Relaxed surfaces of Fe3B4 (Immm)

Miller indices refer to the conventional cell with roughly a = 2.9 Å, b = 3.0 Å, c = 12.7 Å. A slab's termination, or an adsorbate's site, needn't be the most stable one. Unless it was free, the lattice is the bulk crystal's, which may come from another functional.

A (112) slab with O added as an adsorbate (80 B, 60 Fe and 1 O atoms, net moment 1.2 μB), relaxed in RPBE with the first 72 atoms held:
141
Lattice="8.3318 0 0 -0.1051 13.4229 0 0 0 22.8745" pbc="T T F"
B 1.114 2.224 5.866
B 5.28 2.224 5.866
B 1.061 8.935 5.866
B 5.227 8.935 5.866
Fe 3.223 2.554 6.048
Fe 7.389 2.554 6.048
B 2.068 5.87 6.03
B 6.234 5.87 6.03
Fe 3.17 9.265 6.048
Fe 7.336 9.265 6.048
B 2.015 12.581 6.03
B 6.181 12.581 6.03
B 2.105 0.822 6.251
B 6.271 0.822 6.251
B 2.052 7.534 6.251
B 6.218 7.534 6.251
B 3.216 4.645 6.44
B 7.382 4.645 6.44
Fe 4.107 6.659 6.446
Fe 8.273 6.659 6.446
B 3.164 11.357 6.44
B 7.33 11.357 6.44
Fe 4.055 13.371 6.446
Fe 8.221 13.371 6.446
Fe 1.125 4.163 6.552
Fe 5.291 4.163 6.552
Fe 1.072 10.875 6.552
Fe 5.238 10.875 6.552
B 3.154 1.408 7.759
B 7.32 1.408 7.759
B 3.101 8.119 7.759
B 7.267 8.119 7.759
Fe 1.102 1.887 7.948
Fe 5.268 1.887 7.948
B 0.005 5.217 7.928
B 4.171 5.217 7.928
Fe 1.049 8.599 7.948
Fe 5.215 8.599 7.948
B -0.047 11.929 7.928
B 4.119 11.929 7.928
Fe 2.072 6.059 8.307
Fe 6.238 6.059 8.307
Fe 2.02 12.77 8.307
Fe 6.186 12.77 8.307
B 0.06 0.173 8.488
B 4.226 0.173 8.488
Fe 3.161 3.514 8.472
Fe 7.327 3.514 8.472
B 0.007 6.884 8.488
B 4.173 6.884 8.488
Fe 3.109 10.225 8.472
Fe 7.275 10.225 8.472
B 1.09 3.961 8.593
B 5.256 3.961 8.593
B 1.038 10.672 8.593
B 5.203 10.672 8.593
B 1.119 0.793 9.788
B 5.285 0.793 9.788
B 1.067 7.505 9.788
B 5.233 7.505 9.788
Fe 3.207 1.261 9.925
Fe 7.373 1.261 9.925
B 2.138 4.594 9.905
B 6.303 4.594 9.905
Fe 3.155 7.972 9.925
Fe 7.321 7.972 9.925
B 2.085 11.306 9.905
B 6.251 11.306 9.905
Fe 0.053 5.419 10.187
Fe 4.218 5.419 10.187
Fe 0 12.131 10.187
Fe 4.166 12.131 10.187
Fe 5.283 2.867 10.444
Fe 1.063 9.577 10.446
Fe 5.231 9.578 10.443
Fe 1.11 2.861 10.46
B 2.132 6.245 10.463
B 6.303 6.246 10.47
B 2.073 12.958 10.473
B 6.254 12.958 10.47
B 3.199 3.331 10.586
B 7.362 3.32 10.611
B 3.149 10.042 10.587
B 7.316 10.041 10.583
B 3.245 0.165 11.763
B 7.416 0.181 11.78
B 3.185 6.872 11.764
B 7.35 6.891 11.78
Fe 1.173 0.622 11.944
Fe 5.344 0.61 11.912
B 0.1 3.955 11.892
B 4.265 3.954 11.875
Fe 1.119 7.332 11.901
Fe 5.271 7.322 11.905
B 0.043 10.664 11.882
B 4.209 10.661 11.882
Fe 2.193 4.788 12.052
Fe 6.365 4.774 12.068
Fe 2.134 11.495 12.068
Fe 6.299 11.473 12.063
Fe 3.232 2.242 12.419
B 0.106 5.645 12.434
B 4.264 5.612 12.436
Fe 3.172 8.949 12.424
Fe 7.331 8.947 12.415
B 0.036 12.324 12.442
B 4.215 12.32 12.439
Fe 7.408 2.245 12.507
B 1.159 2.716 12.645
B 5.344 2.72 12.611
B 1.118 9.428 12.612
B 5.283 9.429 12.616
Fe 3.146 6.684 13.809
Fe 7.319 6.696 13.83
Fe 7.217 13.346 13.836
Fe 3.1 13.386 13.805
Fe 4.333 4.176 13.935
Fe 0.173 4.28 13.9
B 1.066 6.226 13.937
B 5.232 6.186 13.932
Fe 4.263 10.872 13.947
B 1.017 12.887 13.869
Fe 0.092 10.859 13.953
B 5.152 12.899 13.972
B 2.223 3.308 14.088
B 6.345 3.309 14.073
B 2.17 10.014 14.126
B 6.327 10.003 14.121
Fe 5.224 1.587 14.298
B 2.184 4.971 14.324
B 6.399 4.97 14.344
Fe 1.076 8.291 14.341
Fe 5.211 8.278 14.316
B 2.137 11.675 14.339
Fe 1.127 1.534 14.434
B 6.294 11.656 14.358
B 3.212 1.909 14.504
B 3.173 8.623 14.51
B 7.352 8.641 14.5
B 7.202 1.864 14.875
O 8.139 1.867 15.824

A (112) slab with O added as an adsorbate (80 B, 60 Fe and 1 O atoms, net moment 0.7 μB), relaxed in RPBE with the first 72 atoms held:
141
Lattice="8.3318 0 0 -0.1051 13.4229 0 0 0 22.8745" pbc="T T F"
B 1.114 2.224 5.866
B 5.28 2.224 5.866
B 1.061 8.935 5.866
B 5.227 8.935 5.866
Fe 3.223 2.554 6.048
Fe 7.389 2.554 6.048
B 2.068 5.87 6.03
B 6.234 5.87 6.03
Fe 3.17 9.265 6.048
Fe 7.336 9.265 6.048
B 2.015 12.581 6.03
B 6.181 12.581 6.03
B 2.105 0.822 6.251
B 6.271 0.822 6.251
B 2.052 7.534 6.251
B 6.218 7.534 6.251
B 3.216 4.645 6.44
B 7.382 4.645 6.44
Fe 4.107 6.659 6.446
Fe 8.273 6.659 6.446
B 3.164 11.357 6.44
B 7.33 11.357 6.44
Fe 4.055 13.371 6.446
Fe 8.221 13.371 6.446
Fe 1.125 4.163 6.552
Fe 5.291 4.163 6.552
Fe 1.072 10.875 6.552
Fe 5.238 10.875 6.552
B 3.154 1.408 7.759
B 7.32 1.408 7.759
B 3.101 8.119 7.759
B 7.267 8.119 7.759
Fe 1.102 1.887 7.948
Fe 5.268 1.887 7.948
B 0.005 5.217 7.928
B 4.171 5.217 7.928
Fe 1.049 8.599 7.948
Fe 5.215 8.599 7.948
B -0.047 11.929 7.928
B 4.119 11.929 7.928
Fe 2.072 6.059 8.307
Fe 6.238 6.059 8.307
Fe 2.02 12.77 8.307
Fe 6.186 12.77 8.307
B 0.06 0.173 8.488
B 4.226 0.173 8.488
Fe 3.161 3.514 8.472
Fe 7.327 3.514 8.472
B 0.007 6.884 8.488
B 4.173 6.884 8.488
Fe 3.109 10.225 8.472
Fe 7.275 10.225 8.472
B 1.09 3.961 8.593
B 5.256 3.961 8.593
B 1.038 10.672 8.593
B 5.203 10.672 8.593
B 1.119 0.793 9.788
B 5.285 0.793 9.788
B 1.067 7.505 9.788
B 5.233 7.505 9.788
Fe 3.207 1.261 9.925
Fe 7.373 1.261 9.925
B 2.138 4.594 9.905
B 6.303 4.594 9.905
Fe 3.155 7.972 9.925
Fe 7.321 7.972 9.925
B 2.085 11.306 9.905
B 6.251 11.306 9.905
Fe 0.053 5.419 10.187
Fe 4.218 5.419 10.187
Fe 0 12.131 10.187
Fe 4.166 12.131 10.187
Fe 5.27 2.87 10.448
Fe 1.065 9.577 10.445
Fe 5.23 9.577 10.439
Fe 1.111 2.865 10.464
B 6.3 6.244 10.466
B 2.135 6.251 10.459
B 2.074 12.958 10.474
B 6.253 12.957 10.467
B 3.185 3.321 10.622
B 7.366 3.33 10.598
B 3.146 10.038 10.585
B 7.317 10.044 10.583
B 3.233 0.173 11.784
B 7.407 0.162 11.777
B 3.179 6.875 11.778
B 7.344 6.887 11.77
Fe 1.184 0.618 11.927
Fe 5.309 0.612 11.894
B 4.24 3.941 11.903
B 0.107 3.954 11.895
Fe 1.11 7.335 11.893
Fe 5.271 7.323 11.894
B 0.044 10.662 11.882
B 4.205 10.65 11.876
Fe 2.179 4.815 12.025
Fe 6.36 4.774 12.059
Fe 2.129 11.484 12.056
Fe 6.299 11.485 12.068
Fe 7.405 2.236 12.443
B 0.095 5.633 12.423
B 4.268 5.618 12.438
Fe 3.167 8.945 12.424
Fe 7.328 8.95 12.414
B 0.047 12.325 12.447
B 4.211 12.307 12.418
Fe 3.196 2.261 12.589
B 5.327 2.727 12.626
B 1.115 9.421 12.612
B 5.28 9.421 12.613
B 1.198 2.762 12.679
Fe 3.162 6.662 13.815
Fe 7.317 6.693 13.805
Fe 3.099 13.314 13.81
Fe 7.226 13.361 13.823
Fe 0.126 4.235 13.93
Fe 4.397 4.236 13.94
B 1.059 6.205 13.885
B 5.238 6.207 13.944
Fe 4.272 10.858 13.938
B 5.168 12.871 13.914
Fe 0.086 10.862 13.953
B 0.983 12.877 13.951
B 6.38 3.309 14.126
B 2.17 9.992 14.114
B 6.328 9.995 14.121
Fe 0.964 1.513 14.342
Fe 5.268 1.555 14.28
B 2.214 3.321 14.349
B 2.189 4.991 14.34
B 6.398 4.984 14.345
Fe 1.066 8.276 14.34
Fe 5.215 8.28 14.316
B 2.121 11.649 14.347
B 6.316 11.656 14.345
B 7.309 1.879 14.525
B 3.17 8.596 14.507
B 7.344 8.624 14.501
B 3.308 1.714 14.739
O 2.4 2.419 15.557

A (112) slab with O added as an adsorbate (80 B, 60 Fe and 1 O atoms, net moment 0.3 μB), relaxed in RPBE with the first 72 atoms held:
141
Lattice="8.3318 0 0 -0.1051 13.4229 0 0 0 22.8745" pbc="T T F"
B 1.114 2.224 5.866
B 5.28 2.224 5.866
B 1.061 8.935 5.866
B 5.227 8.935 5.866
Fe 3.223 2.554 6.048
Fe 7.389 2.554 6.048
B 2.068 5.87 6.03
B 6.234 5.87 6.03
Fe 3.17 9.265 6.048
Fe 7.336 9.265 6.048
B 2.015 12.581 6.03
B 6.181 12.581 6.03
B 2.105 0.822 6.251
B 6.271 0.822 6.251
B 2.052 7.534 6.251
B 6.218 7.534 6.251
B 3.216 4.645 6.44
B 7.382 4.645 6.44
Fe 4.107 6.659 6.446
Fe 8.273 6.659 6.446
B 3.164 11.357 6.44
B 7.33 11.357 6.44
Fe 4.055 13.371 6.446
Fe 8.221 13.371 6.446
Fe 1.125 4.163 6.552
Fe 5.291 4.163 6.552
Fe 1.072 10.875 6.552
Fe 5.238 10.875 6.552
B 3.154 1.408 7.759
B 7.32 1.408 7.759
B 3.101 8.119 7.759
B 7.267 8.119 7.759
Fe 1.102 1.887 7.948
Fe 5.268 1.887 7.948
B 0.005 5.217 7.928
B 4.171 5.217 7.928
Fe 1.049 8.599 7.948
Fe 5.215 8.599 7.948
B -0.047 11.929 7.928
B 4.119 11.929 7.928
Fe 2.072 6.059 8.307
Fe 6.238 6.059 8.307
Fe 2.02 12.77 8.307
Fe 6.186 12.77 8.307
B 0.06 0.173 8.488
B 4.226 0.173 8.488
Fe 3.161 3.514 8.472
Fe 7.327 3.514 8.472
B 0.007 6.884 8.488
B 4.173 6.884 8.488
Fe 3.109 10.225 8.472
Fe 7.275 10.225 8.472
B 1.09 3.961 8.593
B 5.256 3.961 8.593
B 1.038 10.672 8.593
B 5.203 10.672 8.593
B 1.119 0.793 9.788
B 5.285 0.793 9.788
B 1.067 7.505 9.788
B 5.233 7.505 9.788
Fe 3.207 1.261 9.925
Fe 7.373 1.261 9.925
B 2.138 4.594 9.905
B 6.303 4.594 9.905
Fe 3.155 7.972 9.925
Fe 7.321 7.972 9.925
B 2.085 11.306 9.905
B 6.251 11.306 9.905
Fe 0.053 5.419 10.187
Fe 4.218 5.419 10.187
Fe 0 12.131 10.187
Fe 4.166 12.131 10.187
Fe 1.11 2.865 10.443
Fe 1.062 9.578 10.44
Fe 5.231 9.578 10.446
Fe 5.277 2.861 10.46
B 2.137 6.245 10.466
B 6.3 6.246 10.468
B 2.087 12.957 10.472
B 6.24 12.958 10.471
B 3.193 3.32 10.613
B 7.367 3.332 10.585
B 3.15 10.039 10.584
B 7.314 10.044 10.589
B 3.249 0.182 11.781
B 7.414 0.161 11.761
B 3.182 6.889 11.777
B 7.349 6.881 11.775
Fe 1.182 0.613 11.913
Fe 5.336 0.622 11.942
B 0.105 3.96 11.877
B 4.263 3.952 11.89
Fe 1.108 7.328 11.899
Fe 5.285 7.331 11.898
B 0.04 10.658 11.885
B 4.209 10.664 11.881
Fe 2.201 4.779 12.06
Fe 6.37 4.777 12.061
Fe 2.131 11.471 12.063
Fe 6.299 11.498 12.066
Fe 7.399 2.238 12.416
B 0.106 5.625 12.437
B 4.269 5.642 12.428
Fe 3.168 8.946 12.42
Fe 7.333 8.95 12.425
B 0.048 12.32 12.44
B 4.2 12.323 12.444
Fe 3.242 2.245 12.516
B 1.18 2.72 12.6
B 1.115 9.426 12.619
B 5.284 9.43 12.613
B 5.32 2.715 12.652
Fe 3.148 6.683 13.821
Fe 7.32 6.678 13.807
Fe 3.053 13.345 13.838
Fe 7.263 13.386 13.807
Fe 0.163 4.193 13.92
Fe 4.353 4.29 13.886
B 1.061 6.193 13.931
B 5.233 6.222 13.93
Fe 0.101 10.87 13.949
B 5.181 12.887 13.878
Fe 4.256 10.861 13.955
B 0.986 12.896 13.967
B 2.171 3.312 14.058
B 6.384 3.313 14.082
B 2.162 10 14.126
B 6.336 10.01 14.124
Fe 1.053 1.593 14.303
B 2.223 4.97 14.338
B 6.368 4.978 14.331
Fe 1.053 8.276 14.324
Fe 5.23 8.288 14.341
B 6.3 11.671 14.338
Fe 5.285 1.533 14.437
B 2.13 11.655 14.36
B 7.37 1.916 14.499
B 3.181 8.628 14.504
B 7.335 8.61 14.502
B 3.028 1.858 14.88
O 3.968 1.893 15.824

A (112) slab with F added as an adsorbate (80 B, 1 F and 60 Fe atoms, net moment 0.5 μB), relaxed in r2SCAN with the first 72 atoms held:
141
Lattice="8.2715 0 0 -0.0456 13.3238 0 0 0 22.8125" pbc="T T F"
B 1.049 2.069 5.839
B 5.185 2.069 5.839
B 1.026 8.731 5.839
B 5.162 8.731 5.839
Fe 3.16 2.542 5.974
Fe 7.295 2.542 5.974
B 2.091 5.814 6.014
B 6.227 5.814 6.014
Fe 3.137 9.204 5.973
Fe 7.273 9.204 5.973
B 2.069 12.476 6.014
B 6.205 12.476 6.014
B 2.095 0.787 6.226
B 6.231 0.787 6.226
B 2.072 7.449 6.225
B 6.208 7.449 6.225
Fe 0.041 6.658 6.342
Fe 4.177 6.658 6.342
Fe 0.018 13.32 6.342
Fe 4.154 13.32 6.342
Fe 1.117 4.08 6.485
Fe 5.252 4.08 6.485
B 3.185 4.607 6.453
B 7.321 4.607 6.453
Fe 1.094 10.742 6.485
Fe 5.23 10.742 6.485
B 3.162 11.269 6.453
B 7.298 11.269 6.453
B 3.113 1.386 7.729
B 7.249 1.386 7.729
B 3.09 8.048 7.729
B 7.226 8.048 7.729
Fe 1.079 1.876 7.938
Fe 5.215 1.876 7.938
B 0.008 5.197 7.892
B 4.144 5.197 7.892
Fe 1.056 8.538 7.938
Fe 5.192 8.538 7.938
B -0.014 11.859 7.892
B 4.121 11.859 7.892
Fe 2.067 6.02 8.251
Fe 6.203 6.02 8.251
Fe 2.044 12.682 8.251
Fe 6.18 12.682 8.251
Fe 3.104 3.485 8.424
Fe 7.239 3.485 8.424
Fe 3.081 10.147 8.424
Fe 7.217 10.147 8.424
B 0.027 0.16 8.487
B 4.162 0.16 8.487
B 0.004 6.822 8.487
B 4.139 6.822 8.487
B 1.04 3.922 8.596
B 5.176 3.922 8.596
B 1.017 10.584 8.596
B 5.153 10.584 8.596
B 1.054 0.791 9.774
B 5.189 0.791 9.774
B 1.031 7.453 9.774
B 5.167 7.453 9.774
Fe 3.126 1.259 9.897
Fe 7.261 1.259 9.897
B 2.093 4.566 9.875
B 6.229 4.566 9.875
Fe 3.103 7.921 9.896
Fe 7.239 7.921 9.896
B 2.07 11.228 9.875
B 6.206 11.228 9.875
Fe 0.023 5.378 10.156
Fe 4.159 5.378 10.156
Fe 0 12.04 10.156
Fe 4.136 12.04 10.156
Fe 1.079 2.834 10.42
Fe 5.215 2.836 10.419
B 2.088 6.191 10.439
B 6.224 6.191 10.439
Fe 1.053 9.496 10.41
Fe 5.191 9.497 10.411
B 2.065 12.854 10.432
B 6.202 12.853 10.441
B 3.151 3.303 10.541
B 7.287 3.304 10.54
B 3.128 9.966 10.533
B 7.262 9.963 10.533
B 3.167 0.166 11.706
B 7.303 0.167 11.724
B 3.142 6.838 11.715
B 7.279 6.837 11.717
B 0.043 3.936 11.829
B 4.178 3.937 11.829
B 0.014 10.598 11.815
B 4.157 10.597 11.82
Fe 1.11 0.601 11.896
Fe 5.233 0.604 11.891
Fe 1.082 7.275 11.892
Fe 5.213 7.274 11.889
Fe 2.097 11.401 12.031
Fe 2.116 4.739 12.063
Fe 6.251 4.74 12.064
Fe 6.227 11.397 12.059
Fe 3.127 2.215 12.372
Fe 7.261 2.217 12.376
B 0.04 5.563 12.425
B 4.173 5.564 12.425
Fe 3.102 8.889 12.363
Fe 7.241 8.878 12.363
B 0.029 12.215 12.428
B 4.135 12.217 12.426
B 1.091 2.708 12.585
B 5.226 2.708 12.584
B 1.074 9.4 12.583
B 5.205 9.368 12.578
Fe 3.083 0.01 13.841
Fe 7.222 0.013 13.822
Fe 3.064 6.693 13.83
Fe 7.206 6.685 13.831
B 0.986 12.764 13.841
B 0.999 6.162 13.87
B 5.135 6.157 13.862
B 5.105 12.802 13.862
Fe 0.003 4.101 13.973
Fe 4.139 4.1 13.972
B 2.079 10.023 13.996
Fe -0.022 10.749 13.953
Fe 4.143 10.743 13.959
B 2.106 3.305 14.089
B 6.243 3.309 14.09
B 6.226 9.969 14.061
Fe 1.039 1.543 14.339
Fe 5.179 1.55 14.334
B 2.09 4.946 14.296
B 6.226 4.945 14.299
Fe 1.033 8.238 14.341
Fe 5.158 8.223 14.347
B 6.208 11.604 14.295
B 3.159 2.031 14.477
B 7.283 2.018 14.475
B 3.141 8.744 14.454
B 7.281 8.696 14.461
B 1.979 11.613 14.763
F 2.102 11.69 16.117

A (112) slab (80 B and 60 Fe atoms), relaxed in r2SCAN with the first 72 atoms held:
140
Lattice="8.2715 0 0 -0.0456 13.3238 0 0 0 22.8125" pbc="T T F"
B 1.049 2.069 5.839
B 5.185 2.069 5.839
B 1.026 8.731 5.839
B 5.162 8.731 5.839
Fe 3.16 2.542 5.974
Fe 7.295 2.542 5.974
B 2.091 5.814 6.014
B 6.227 5.814 6.014
Fe 3.137 9.204 5.973
Fe 7.273 9.204 5.973
B 2.069 12.476 6.014
B 6.205 12.476 6.014
B 2.095 0.787 6.226
B 6.231 0.787 6.226
B 2.072 7.449 6.225
B 6.208 7.449 6.225
Fe 0.041 6.658 6.342
Fe 4.177 6.658 6.342
Fe 0.018 13.32 6.342
Fe 4.154 13.32 6.342
Fe 1.117 4.08 6.485
Fe 5.252 4.08 6.485
B 3.185 4.607 6.453
B 7.321 4.607 6.453
Fe 1.094 10.742 6.485
Fe 5.23 10.742 6.485
B 3.162 11.269 6.453
B 7.298 11.269 6.453
B 3.113 1.386 7.729
B 7.249 1.386 7.729
B 3.09 8.048 7.729
B 7.226 8.048 7.729
Fe 1.079 1.876 7.938
Fe 5.215 1.876 7.938
B 0.008 5.197 7.892
B 4.144 5.197 7.892
Fe 1.056 8.538 7.938
Fe 5.192 8.538 7.938
B -0.014 11.859 7.892
B 4.121 11.859 7.892
Fe 2.067 6.02 8.251
Fe 6.203 6.02 8.251
Fe 2.044 12.682 8.251
Fe 6.18 12.682 8.251
Fe 3.104 3.485 8.424
Fe 7.239 3.485 8.424
Fe 3.081 10.147 8.424
Fe 7.217 10.147 8.424
B 0.027 0.16 8.487
B 4.162 0.16 8.487
B 0.004 6.822 8.487
B 4.139 6.822 8.487
B 1.04 3.922 8.596
B 5.176 3.922 8.596
B 1.017 10.584 8.596
B 5.153 10.584 8.596
B 1.054 0.791 9.774
B 5.189 0.791 9.774
B 1.031 7.453 9.774
B 5.167 7.453 9.774
Fe 3.126 1.259 9.897
Fe 7.261 1.259 9.897
B 2.093 4.566 9.875
B 6.229 4.566 9.875
Fe 3.103 7.921 9.896
Fe 7.239 7.921 9.896
B 2.07 11.228 9.875
B 6.206 11.228 9.875
Fe 0.023 5.378 10.156
Fe 4.159 5.378 10.156
Fe 0 12.04 10.156
Fe 4.136 12.04 10.156
Fe 1.078 2.836 10.416
Fe 5.214 2.836 10.416
B 2.088 6.191 10.437
B 6.224 6.191 10.437
Fe 1.056 9.498 10.416
Fe 5.191 9.497 10.416
B 2.065 12.853 10.437
B 6.201 12.853 10.437
B 3.151 3.303 10.538
B 7.286 3.303 10.538
B 3.128 9.965 10.538
B 7.264 9.965 10.538
B 3.164 0.173 11.716
B 7.3 0.173 11.716
B 3.141 6.835 11.716
B 7.277 6.835 11.716
B 0.042 3.934 11.826
B 4.178 3.934 11.826
B 0.019 10.596 11.826
B 4.154 10.596 11.826
Fe 1.1 0.61 11.888
Fe 5.236 0.609 11.889
Fe 1.077 7.271 11.889
Fe 5.213 7.271 11.888
Fe 2.114 4.737 12.061
Fe 6.25 4.738 12.061
Fe 2.091 11.4 12.061
Fe 6.228 11.399 12.062
Fe 3.125 2.218 12.375
Fe 7.261 2.218 12.375
B 0.037 5.56 12.421
B 4.172 5.56 12.421
Fe 3.102 8.88 12.375
Fe 7.238 8.88 12.374
B 0.014 12.222 12.421
B 4.149 12.221 12.421
B 1.091 2.708 12.583
B 5.227 2.709 12.583
B 1.068 9.371 12.584
B 5.204 9.37 12.583
Fe 3.087 0.015 13.828
Fe 7.224 0.015 13.827
Fe 3.065 6.677 13.827
Fe 7.2 6.677 13.828
B 0.996 6.15 13.858
B 5.132 6.151 13.858
B 0.974 12.812 13.858
B 5.11 12.812 13.857
Fe 0.004 4.098 13.97
Fe 4.14 4.098 13.97
Fe -0.018 10.76 13.97
Fe 4.117 10.76 13.97
B 2.108 3.308 14.086
B 6.244 3.308 14.088
B 2.086 9.97 14.09
B 6.222 9.97 14.086
Fe 1.044 1.552 14.339
Fe 5.179 1.552 14.338
B 2.09 4.943 14.298
B 6.225 4.943 14.298
Fe 1.02 8.214 14.339
Fe 5.157 8.214 14.34
B 2.067 11.605 14.298
B 6.203 11.605 14.297
B 3.153 2.025 14.474
B 7.289 2.026 14.475
B 3.13 8.687 14.475
B 7.267 8.687 14.474
